Relaxed structures from a DFT study of a regular O atom near the interface of amorphous HfO2 on amorphous InGaZn4O7

They can include metastable forms and reference structures, such as a clean host or a free molecule. Learned potentials proposed many of the starting structures, and made any amorphous part.

A reaction's end (Ga11HHf40In11O157Zn44, charge +1), relaxed in r2SCAN:
264
Lattice="11 0 0 0 11 0 0 0 26.5684" pbc="T T T"
O 4.454 8.599 0.077
O 0.018 7.107 0.464
O 3.011 6.45 0.602
In 1.478 2.604 0.826
O 6.803 8.985 0.956
Zn 7.287 7.116 1.07
Zn 0.168 10.934 1.078
O 1.921 10.005 1.152
O 6.155 5.548 1.288
Zn 2.901 8.378 1.361
Zn 5.821 1.857 1.474
O 1.311 4.557 1.459
O 5.223 10.992 1.521
O 9.791 9.7 1.603
In 7.857 10.605 1.717
Zn 3.334 0.085 2.05
O 10.836 1.71 2.039
Zn 4.411 5.989 1.98
Zn 10.1 7.322 2.057
O 7.721 1.557 2.376
O 2.606 1.87 2.449
Zn 5.526 9.126 2.539
O 5.324 3.326 2.588
H 10.007 9.545 2.598
O 8.869 4.197 2.735
Zn 6.893 4.403 2.707
O 8.381 7.179 2.749
Ga 9.261 2.431 2.816
O 4.186 7.817 2.838
Zn 1.448 5.199 3.229
O 3.412 5.456 3.623
Zn 0.957 1.886 3.704
O 0.071 6.532 3.654
O 6.976 9.974 3.662
In 3.682 3.241 3.757
O 3.921 10.603 3.941
O 10.184 9.283 4.061
In 8.918 5.751 4.228
Zn 5.697 0.272 4.399
O 1.673 3.564 4.443
O 2.131 8.403 4.54
O 9.918 1.942 4.555
O 6.984 4.928 4.647
Ga 3.566 7.09 4.594
Zn 8.187 8.893 4.721
Ga 0.345 8.006 4.76
Zn 10.13 0.048 4.87
O 4.969 2.09 5.042
O 1.253 0.373 5.092
Ga 2.698 10.076 5.147
Zn 6.306 3.394 5.502
O 8.203 7.252 5.715
O 4.995 7.442 5.696
Zn 1.001 4.744 5.932
O 9.996 5.014 5.9
Zn 6.44 6.188 6.142
Zn 9.522 3.117 6.151
O 8.819 10.402 6.162
O 2.338 6.141 6.258
O 5.953 10.884 6.395
Ga 1.165 1.427 6.647
O 0.045 7.957 6.57
O 7.721 2.461 6.745
Zn 4.637 1.347 6.792
Zn 5.305 9.023 6.767
O 0.436 3.067 6.936
O 5.294 4.543 6.898
O 3.253 9.551 6.863
Ga 7.621 0.55 6.971
O 2.818 1.185 7.415
In 9.419 6.626 7.37
Zn 10.222 9.599 7.421
Zn 3.652 5.34 7.49
Zn 1.939 7.698 7.553
O 0.025 0.392 7.672
O 7.581 5.566 7.982
O 6.313 8.376 8.349
In 6.539 3.698 8.437
O 5.203 2.055 8.516
Ga 2.634 10.503 8.464
Zn 0.616 3.93 8.743
O 10.664 5.614 8.742
O 7.659 0.315 8.773
O 3.439 6.952 8.849
O 9.372 8.422 8.765
O 1.371 9.166 8.781
O 2.579 4.189 8.893
Zn 3.283 2.398 9.223
Ga 0.201 0.967 9.432
Zn 4.613 8.388 9.465
In 6.718 6.495 9.635
O 4.16 10.281 9.59
Zn 5.706 0.591 9.66
O 2.004 0.811 9.83
O 10.648 2.638 9.822
In 7.682 9.384 9.811
O 5.32 4.932 10.034
In 10.934 8.98 10.341
Zn 8.242 1.392 10.441
O 7.346 3.159 10.413
O 10.074 10.91 10.371
In 3.266 5.551 10.453
Ga 10.275 5.952 10.481
O 8.422 6.151 10.888
O 6.037 8.041 10.866
O 4.064 2.115 11.036
O 6.879 0.019 11.111
O 0.55 7.141 11.062
Zn 5.557 3.387 11.368
In 3.305 0.011 11.534
O 8.928 8.899 11.505
Zn 8.413 4.293 11.638
O 10.414 4.58 11.726
Zn 10.766 2.654 11.783
O 1.566 9.814 11.909
O 2.284 4.615 12.08
O 3.709 6.918 12.091
Zn 2.067 7.981 12.172
Zn 9.402 10.662 12.248
O 9.075 1.627 12.29
Zn 2.739 2.689 12.404
Zn 8.299 7.416 12.556
Ga 5.158 7.975 12.596
O 4.693 9.766 12.587
O 1.013 1.841 12.979
Zn 6.366 10.799 12.958
Zn 0.574 5.46 13.068
O 5.139 4.031 13.167
O 6.547 7.035 13.411
O 3.703 0.967 13.458
O 8.184 4.121 13.561
Zn 3.483 5.138 13.618
Zn 1.038 10.894 13.699
O 6.54 1.634 13.789
O 1.397 7.13 13.767
Ga 8.27 2.29 13.87
O 9.559 6.68 13.867
O 10.214 9.99 13.865
Zn 6.483 5.096 13.973
Zn 10.754 8.139 14.314
O 7.168 9.593 14.272
O 2.955 3.233 14.393
O 10.946 4.283 14.63
Zn 4.078 10.286 14.6
Hf 4.805 2.25 14.68
O 4.528 8.219 14.704
O 2.187 9.744 14.871
Hf 1.148 2.713 14.999
O 9.328 1.53 15.17
Hf 9.29 5.268 15.323
O 3.115 5.772 15.447
Hf 2.589 7.727 15.402
Hf 8.748 10.332 15.362
Hf 6.521 7.844 15.517
O 0.989 0.878 15.623
O 7.277 5.896 15.602
O 4.77 0.693 16.014
O 5.118 3.778 16.036
O 0.657 7.954 16.138
O 8.479 8.345 16.097
O 8.221 3.761 16.223
O 7.544 0.47 16.534
O 10.254 10.003 16.61
O 1.872 3.314 16.82
Hf 1.319 10.275 16.858
O 5.395 6.561 17.001
O 5.888 9.102 17
Hf 3.416 4.646 17.126
O 9.832 6.021 17.108
Hf 8.763 2.063 17.208
O 2.911 8.76 17.179
Hf 6.626 4.708 17.365
Hf 10.107 8.028 17.438
Hf 5.857 0.067 17.659
O 10.286 3.501 18.046
O 1.973 0.664 18.106
Hf 4.495 7.924 18.17
O 10.177 1.02 18.291
O 7.268 2.845 18.316
O 3.018 6.226 18.355
Hf 0.938 2.279 18.517
O 4.92 4.259 18.499
O 0.346 9.372 18.625
O 7.712 5.809 18.736
O 8.775 8.645 18.905
O 7.511 0.251 18.999
O 4.721 9.874 18.96
O 5.118 1.468 19.206
O 2.346 3.773 19.233
Hf 9.602 5.089 19.162
O 0.323 6.801 19.301
Hf 9.385 10.583 19.561
O 5.658 7.403 19.81
Hf 4.225 3.195 20.073
Hf 1.869 5.639 20.093
Hf 7.236 1.96 20.289
Hf 7.694 7.64 20.258
Hf 1.089 8.745 20.347
O 8.679 3.61 20.363
O 0.646 1.954 20.517
Hf 4.386 10.939 20.576
O 10.971 4.641 20.725
O 2.754 7.534 20.703
O 2.429 10.258 20.699
O 9.002 1.094 20.835
O 9.011 6.365 20.919
O 10.904 10.309 21.043
O 5.935 3.377 21.102
O 3.372 1.641 21.198
O 3.619 4.949 21.21
O 8.396 9.49 21.291
O 6.198 0.501 21.433
Hf 10.026 2.709 21.562
Hf 4.737 7.318 21.647
Hf 1.606 0.728 21.886
O 4.795 9.395 21.86
O 0.047 7.908 22.001
O 6.764 7.922 22.135
O 1.464 5.841 22.307
Hf 10.262 5.857 22.43
O 5.789 5.835 22.644
O 7.916 2.503 22.678
Hf 6.692 9.987 22.655
O 1.734 3.078 22.867
Hf 10.002 9.848 22.874
O 10.83 1.1 22.96
Hf 6.57 4.002 22.97
Hf 2.947 4.514 23.108
O 10.353 3.906 23.198
O 1.393 9.71 23.155
O 3.682 7.405 23.377
Hf 1.66 7.658 23.384
O 8.323 5.429 23.452
O 4.65 3.4 23.603
O 8.353 10.825 23.566
O 8.973 8.133 23.659
O 2.361 0.893 23.866
Hf 7.138 7.025 24.044
O 5.784 0.588 24.266
O 0.064 6.636 24.407
Hf 0.545 2.421 24.487
O 6.199 8.885 24.487
Hf 7.804 1.449 24.653
O 2.558 5.646 24.766
Hf 4.084 1.825 24.858
Zn 9.16 4.096 24.872
O 7.187 3.514 24.976
O 10.653 9.72 25.002
O 9.576 2.09 25.132
O 5.665 6.086 25.23
Hf 1.829 10.366 25.172
O 2.121 8.313 25.273
Hf 3.985 7.132 25.437
O 2.42 2.948 25.526
Hf 9.921 7.932 25.465
O 0.039 4.097 25.732
O 3.722 10.987 25.778
O 8.206 7.025 25.9
Hf 5.641 10.166 26.035
O 0.835 0.943 26.098
O 7.379 0.344 26.333
Zn 5.926 4.368 26.256
Hf 1.196 5.63 26.314
O 5.076 2.599 26.397

A reaction's end (Ga11HHf40In11O157Zn44, charge +1), relaxed in r2SCAN:
264
Lattice="11 0 0 0 11 0 0 0 26.5684" pbc="T T T"
O 4.34 8.659 0.152
O 10.942 7.106 0.536
O 2.934 6.508 0.657
In 1.451 2.517 0.848
O 6.771 8.994 0.874
O 9.719 9.481 0.879
Zn 0.142 10.796 0.991
Zn 7.311 7.131 1.104
O 6.188 5.552 1.33
Zn 5.887 1.793 1.395
Zn 2.82 8.394 1.429
O 1.306 4.485 1.479
In 7.998 10.526 1.549
O 5.099 10.998 1.505
Zn 4.411 6.005 1.912
O 1.714 9.9 1.856
O 10.846 1.573 2.014
Zn 10.148 7.848 2.143
Zn 3.284 0.064 2.226
O 7.791 1.43 2.341
Zn 5.504 9.21 2.421
O 2.607 1.87 2.49
O 5.392 3.23 2.573
O 8.894 4.128 2.69
Zn 6.913 4.354 2.707
Ga 9.295 2.359 2.78
O 8.416 7.314 2.836
O 4.288 7.815 2.802
H 0.61 9.599 3.125
Zn 1.5 5.177 3.226
O 3.481 5.454 3.623
O 0.117 6.516 3.628
O 7.023 9.962 3.551
Zn 0.98 1.874 3.725
In 3.744 3.225 3.748
O 10.825 9.325 3.708
O 4.018 10.565 4.026
In 9.031 5.702 4.141
Zn 5.8 0.273 4.37
O 9.991 1.887 4.513
O 1.733 3.553 4.454
Ga 3.791 7.116 4.497
Zn 7.832 8.564 4.484
O 7.078 4.878 4.634
O 2.318 8.315 4.645
Ga 0.558 7.853 4.796
Zn 10.209 10.951 4.773
O 5.026 2.064 5.04
O 1.316 0.311 5.113
Ga 2.788 10.04 5.218
Zn 6.381 3.347 5.49
O 8.257 7.19 5.672
O 5.165 7.428 5.656
O 10.034 4.969 5.869
Zn 1.032 4.67 5.96
O 8.925 10.353 6.042
Zn 9.569 3.067 6.118
Zn 6.523 6.093 6.164
O 2.285 6.057 6.413
O 6.054 10.847 6.355
O 0.045 7.956 6.522
Ga 1.206 1.364 6.663
O 7.787 2.407 6.716
Zn 4.698 1.279 6.776
Zn 5.387 9 6.784
Ga 7.733 0.487 6.913
O 0.455 2.996 6.941
O 5.338 4.494 6.892
O 3.383 9.541 6.911
In 9.462 6.584 7.34
O 2.87 1.148 7.419
Zn 10.221 9.573 7.381
Zn 3.683 5.253 7.507
O 0.079 0.324 7.694
Zn 1.954 7.577 7.653
O 7.619 5.531 7.967
In 6.581 3.648 8.437
O 6.363 8.336 8.362
O 5.255 2 8.502
Ga 2.689 10.453 8.478
O 7.741 0.252 8.724
Zn 0.654 3.892 8.742
O 10.699 5.58 8.727
O 9.424 8.385 8.74
O 1.442 9.093 8.786
O 2.614 4.13 8.918
O 3.519 6.895 8.883
Zn 3.332 2.343 9.215
Ga 0.239 0.93 9.44
Zn 4.652 8.358 9.488
Zn 5.768 0.539 9.635
In 6.738 6.456 9.628
O 4.21 10.25 9.61
O 2.04 0.758 9.828
O 10.674 2.6 9.816
In 7.734 9.339 9.8
O 5.363 4.877 10.032
In 10.975 8.952 10.332
Zn 8.302 1.353 10.408
O 7.387 3.112 10.401
O 10.108 10.878 10.38
In 3.31 5.5 10.473
Ga 10.298 5.923 10.467
O 8.445 6.121 10.872
O 6.071 7.998 10.877
O 4.09 2.086 11.037
O 0.579 7.106 11.044
O 6.936 10.981 11.085
Zn 5.595 3.336 11.376
O 8.966 8.857 11.495
In 3.328 10.985 11.537
Zn 8.428 4.269 11.635
O 10.429 4.556 11.72
Zn 10.774 2.631 11.779
O 1.585 9.779 11.902
O 2.291 4.588 12.083
O 3.728 6.885 12.108
Zn 2.081 7.945 12.177
Zn 9.409 10.628 12.247
O 9.088 1.601 12.289
Zn 2.754 2.666 12.398
Zn 8.305 7.388 12.551
Ga 5.172 7.954 12.601
O 4.72 9.748 12.579
Zn 6.386 10.784 12.936
O 1.025 1.817 12.963
Zn 0.566 5.446 13.078
O 5.144 4.011 13.16
O 6.558 7.022 13.422
O 3.706 0.945 13.455
O 8.178 4.106 13.554
Zn 3.49 5.126 13.612
Zn 1.04 10.869 13.689
O 6.537 1.618 13.766
O 1.387 7.119 13.772
Ga 8.27 2.274 13.858
O 9.555 6.661 13.876
O 10.211 9.973 13.872
Zn 6.482 5.085 13.977
Zn 10.744 8.124 14.33
O 7.171 9.586 14.27
O 2.953 3.211 14.396
O 10.928 4.266 14.63
Zn 4.078 10.268 14.6
Hf 4.805 2.241 14.673
O 4.522 8.212 14.705
O 2.181 9.727 14.867
Hf 1.137 2.694 14.979
O 9.312 1.525 15.176
Hf 9.278 5.259 15.34
O 3.108 5.764 15.426
Hf 2.576 7.721 15.414
Hf 8.743 10.327 15.367
Hf 6.51 7.843 15.53
O 0.979 0.86 15.598
O 7.262 5.893 15.612
O 4.757 0.689 16.01
O 5.102 3.772 16.029
O 8.467 8.346 16.113
O 8.191 3.757 16.219
O 0.644 7.939 16.154
O 7.527 0.462 16.535
O 10.248 9.999 16.62
O 1.825 3.321 16.807
Hf 1.309 10.28 16.863
O 5.368 6.569 17.009
O 5.868 9.103 17.006
Hf 3.381 4.64 17.105
O 9.81 6.024 17.122
Hf 8.721 2.068 17.213
O 2.901 8.781 17.178
Hf 6.592 4.714 17.367
Hf 10.097 8.031 17.463
Hf 5.835 0.068 17.655
O 1.934 0.703 18.082
O 10.233 3.516 18.063
Hf 4.459 7.924 18.186
O 10.142 1.031 18.29
O 7.231 2.859 18.321
O 2.957 6.228 18.305
Hf 0.897 2.312 18.505
O 4.873 4.268 18.491
O 0.333 9.385 18.64
O 7.67 5.813 18.734
O 8.745 8.662 18.92
O 7.477 0.282 19.002
O 4.722 9.879 18.965
O 5.08 1.494 19.206
O 2.296 3.8 19.227
Hf 9.547 5.109 19.177
O 0.262 6.836 19.318
Hf 9.343 10.607 19.551
O 5.616 7.411 19.831
Hf 4.171 3.235 20.079
Hf 1.829 5.677 20.071
Hf 7.182 1.981 20.3
Hf 7.639 7.685 20.288
O 8.62 3.632 20.379
Hf 1.051 8.77 20.374
O 0.598 2.004 20.511
O 2.373 10.315 20.539
Hf 4.333 10.972 20.546
O 2.737 7.574 20.601
O 10.917 4.67 20.744
O 8.956 1.112 20.847
O 8.952 6.396 20.934
O 10.85 10.342 21.042
O 5.881 3.413 21.108
O 3.304 1.673 21.164
O 3.569 5.022 21.181
O 8.316 9.513 21.289
O 6.138 0.516 21.434
Hf 9.978 2.736 21.564
Hf 4.663 7.37 21.662
Hf 1.556 0.719 21.802
O 4.682 9.438 21.881
O 10.916 7.984 22.066
O 6.681 7.971 22.163
O 1.387 5.952 22.305
Hf 10.202 5.884 22.449
O 7.843 2.528 22.682
O 5.702 5.879 22.68
Hf 6.557 10.028 22.708
Hf 9.839 9.872 22.825
O 10.825 1.148 22.946
O 1.726 3.297 22.97
Hf 6.525 4.064 22.963
O 1.63 9.713 22.96
Hf 2.961 4.711 23.134
O 10.28 3.93 23.21
O 8.252 5.486 23.435
O 3.534 7.293 23.357
Hf 1.501 7.71 23.456
O 4.607 3.481 23.628
O 8.242 10.877 23.571
O 2.351 1.017 23.741
O 8.792 8.272 23.791
Hf 7.079 7.068 24.097
O 5.686 0.591 24.245
Hf 0.521 2.491 24.467
O 10.936 6.712 24.475
O 5.986 8.876 24.509
Hf 7.744 1.519 24.644
O 10.761 9.667 24.707
Hf 4.031 1.898 24.845
Zn 9.115 4.149 24.901
O 2.455 5.693 24.866
Hf 1.812 10.445 24.917
O 7.161 3.584 24.974
O 9.53 2.087 25.114
O 5.57 6.135 25.292
O 2.118 8.443 25.282
Hf 3.893 7.2 25.461
O 2.359 2.91 25.588
Hf 9.83 8.089 25.617
O 3.604 0.03 25.759
O 10.959 4.106 25.751
O 8.174 6.992 25.921
Hf 5.519 10.21 26.037
O 0.822 0.85 26.055
O 7.231 0.438 26.337
Zn 5.892 4.409 26.265
O 5.067 2.626 26.375
Hf 1.084 5.633 26.396

A reaction's end (Ga11HHf40In11O157Zn44, charge +1), relaxed in HSE06:
264
Lattice="11 0 0 0 11 0 0 0 26.5684" pbc="T T T"
O 4.47 8.611 0.035
O 0.014 7.106 0.458
O 3.017 6.465 0.575
In 1.485 2.624 0.821
O 6.822 9 0.932
Zn 7.302 7.122 1.061
O 1.926 10.033 1.129
Zn 0.173 10.963 1.076
O 6.155 5.557 1.282
Zn 2.903 8.4 1.285
O 1.331 4.576 1.446
O 5.22 0.006 1.496
Zn 5.824 1.873 1.457
O 9.788 9.747 1.612
In 7.859 10.623 1.694
Zn 4.4 5.993 1.948
Zn 3.333 0.111 2.048
O 10.849 1.744 2.031
Zn 10.132 7.282 2.08
O 7.735 1.568 2.339
O 2.604 1.895 2.443
Zn 5.542 9.168 2.493
O 5.309 3.331 2.586
H 10.005 9.56 2.586
Zn 6.876 4.412 2.711
O 8.397 7.166 2.745
Ga 9.264 2.441 2.801
O 8.855 4.2 2.752
O 4.199 7.856 2.774
Zn 1.468 5.208 3.227
O 3.424 5.501 3.63
O 6.986 9.988 3.641
Zn 0.957 1.91 3.708
O 0.085 6.525 3.677
In 3.683 3.251 3.759
O 3.912 10.6 3.931
O 10.206 9.269 4.065
In 8.89 5.747 4.238
Zn 5.684 0.261 4.41
O 1.69 3.582 4.439
O 9.917 1.936 4.532
Ga 3.638 7.179 4.489
O 6.961 4.926 4.65
O 2.149 8.396 4.582
Zn 8.201 8.887 4.694
Ga 0.358 7.992 4.783
Zn 10.138 0.042 4.859
O 1.26 0.387 5.098
O 4.946 2.107 5.05
Ga 2.701 10.09 5.156
Zn 6.291 3.399 5.535
O 8.185 7.248 5.714
O 4.993 7.47 5.67
Zn 0.955 4.713 5.947
O 9.952 4.999 5.898
Zn 9.504 3.096 6.139
Zn 6.415 6.191 6.135
O 8.817 10.422 6.151
O 2.234 6.073 6.402
O 5.957 10.895 6.388
O 10.998 7.945 6.574
Ga 1.161 1.41 6.668
Zn 4.62 1.339 6.797
O 7.709 2.455 6.751
Zn 5.29 9.032 6.793
O 0.402 3.034 6.943
O 5.294 4.559 6.928
O 3.299 9.636 6.859
Ga 7.614 0.551 6.974
O 2.806 1.209 7.444
In 9.393 6.606 7.368
Zn 10.173 9.586 7.409
Zn 3.623 5.306 7.522
O 0.056 0.343 7.69
Zn 1.841 7.575 7.651
O 7.577 5.558 8.014
O 6.294 8.367 8.37
O 5.214 2.05 8.518
In 6.525 3.701 8.46
Ga 2.633 10.479 8.471
Zn 0.611 3.924 8.75
O 10.656 5.617 8.744
O 7.659 0.287 8.77
O 9.352 8.411 8.767
O 1.394 9.118 8.796
O 3.442 6.919 8.904
O 2.571 4.162 8.951
Zn 3.281 2.369 9.235
Ga 0.213 0.942 9.44
Zn 4.601 8.368 9.499
Zn 5.702 0.567 9.646
O 4.156 10.266 9.605
In 6.714 6.484 9.653
O 2.006 0.769 9.839
O 10.668 2.61 9.825
In 7.669 9.368 9.817
O 5.333 4.917 10.059
In 10.917 8.967 10.318
Zn 8.232 1.377 10.443
O 7.345 3.145 10.416
O 10.088 10.888 10.376
In 3.289 5.523 10.486
Ga 10.261 5.95 10.482
O 8.416 6.136 10.895
O 6.047 8.021 10.879
O 4.06 2.088 11.047
O 6.88 0.004 11.104
O 0.514 7.152 11.066
Zn 5.555 3.356 11.382
O 8.916 8.887 11.494
In 3.309 10.992 11.545
Zn 8.421 4.279 11.638
O 10.421 4.573 11.714
Zn 10.764 2.64 11.785
O 1.577 9.816 11.927
O 2.299 4.612 12.107
O 3.705 6.932 12.079
Zn 2.049 7.971 12.168
Zn 9.405 10.64 12.244
O 9.073 1.615 12.291
Zn 2.747 2.679 12.42
Zn 8.297 7.408 12.559
Ga 5.152 7.967 12.602
O 4.696 9.756 12.595
O 1.017 1.845 12.988
Zn 6.359 10.796 12.953
Zn 0.563 5.452 13.078
O 5.142 4.02 13.181
O 6.54 7.035 13.424
O 3.719 0.959 13.462
O 8.187 4.109 13.563
Zn 3.482 5.112 13.65
Zn 1.036 10.882 13.705
O 6.542 1.628 13.79
O 1.395 7.127 13.774
Ga 8.268 2.282 13.865
O 9.557 6.67 13.877
O 10.204 9.985 13.87
Zn 6.495 5.092 13.975
Zn 10.75 8.133 14.322
O 7.171 9.596 14.278
O 2.96 3.212 14.416
O 10.941 4.275 14.639
Zn 4.073 10.279 14.614
Hf 4.811 2.243 14.687
O 4.522 8.21 14.715
O 2.186 9.742 14.893
Hf 1.144 2.704 15.001
O 9.31 1.529 15.175
Hf 9.29 5.265 15.339
Hf 2.582 7.723 15.408
Hf 8.745 10.333 15.37
O 3.105 5.768 15.465
Hf 6.521 7.845 15.518
O 0.978 0.874 15.623
O 7.282 5.896 15.608
O 4.779 0.693 16.021
O 5.117 3.777 16.045
O 0.654 7.957 16.145
O 8.482 8.346 16.097
O 8.216 3.767 16.235
O 7.547 0.469 16.546
O 10.253 10.001 16.61
O 1.857 3.308 16.821
Hf 1.313 10.274 16.861
O 5.409 6.565 17.003
O 5.887 9.103 16.999
Hf 3.408 4.63 17.134
O 9.836 6.026 17.124
Hf 8.759 2.066 17.212
O 2.908 8.75 17.186
Hf 6.618 4.711 17.366
Hf 10.102 8.037 17.438
Hf 5.862 0.066 17.664
O 10.281 3.496 18.041
O 1.965 0.666 18.102
Hf 4.501 7.927 18.164
O 10.171 1.024 18.293
O 7.269 2.848 18.32
O 3.027 6.22 18.353
Hf 0.933 2.278 18.514
O 4.917 4.254 18.499
O 0.333 9.384 18.627
O 7.71 5.813 18.746
O 8.772 8.65 18.903
O 7.513 0.256 19.005
O 4.726 9.873 18.959
O 5.119 1.464 19.209
O 2.356 3.773 19.213
Hf 9.589 5.074 19.166
O 0.361 6.836 19.325
Hf 9.387 10.585 19.564
O 5.662 7.41 19.806
Hf 4.224 3.192 20.071
Hf 1.886 5.648 20.081
Hf 7.699 7.63 20.243
Hf 7.237 1.958 20.291
Hf 1.091 8.74 20.339
O 8.684 3.607 20.362
O 0.651 1.957 20.517
Hf 4.39 10.939 20.574
O 10.977 4.646 20.708
O 2.767 7.536 20.698
O 2.438 10.254 20.708
O 9.006 1.098 20.834
O 9.031 6.368 20.901
O 10.911 10.309 21.041
O 5.935 3.378 21.095
O 3.374 1.636 21.193
O 3.61 4.932 21.203
O 8.407 9.492 21.286
O 6.199 0.502 21.43
Hf 10.031 2.704 21.559
Hf 4.747 7.339 21.642
Hf 1.609 0.727 21.882
O 4.816 9.4 21.856
O 0.056 7.918 22.006
O 6.779 7.921 22.118
O 1.468 5.852 22.298
Hf 10.279 5.858 22.41
O 5.786 5.847 22.639
Hf 6.717 9.984 22.634
O 7.911 2.51 22.667
O 1.736 3.087 22.872
Hf 10.013 9.855 22.872
O 10.836 1.109 22.953
Hf 6.569 4.014 22.956
Hf 2.946 4.522 23.098
O 10.357 3.916 23.181
O 1.392 9.722 23.159
O 8.327 5.442 23.429
O 3.68 7.42 23.364
Hf 1.661 7.668 23.381
O 4.648 3.415 23.596
O 8.36 10.832 23.557
O 8.977 8.151 23.66
O 2.356 0.906 23.865
Hf 7.152 7.035 24.034
O 5.792 0.61 24.267
O 0.07 6.646 24.4
Hf 0.551 2.428 24.484
O 6.216 8.899 24.46
Hf 7.807 1.46 24.634
Zn 9.164 4.102 24.849
O 2.561 5.663 24.75
Hf 4.085 1.838 24.852
O 7.191 3.526 24.952
O 10.662 9.722 25.002
O 9.577 2.109 25.116
O 5.674 6.104 25.217
Hf 1.832 10.381 25.17
O 2.128 8.325 25.265
Hf 3.993 7.141 25.409
O 2.424 2.958 25.529
Hf 9.927 7.937 25.457
O 0.049 4.108 25.72
O 3.731 10.998 25.754
O 8.217 7.026 25.887
Hf 5.655 10.183 26.009
O 0.84 0.963 26.09
Zn 5.935 4.383 26.236
O 7.387 0.356 26.316
Hf 1.2 5.638 26.296
O 5.081 2.617 26.382
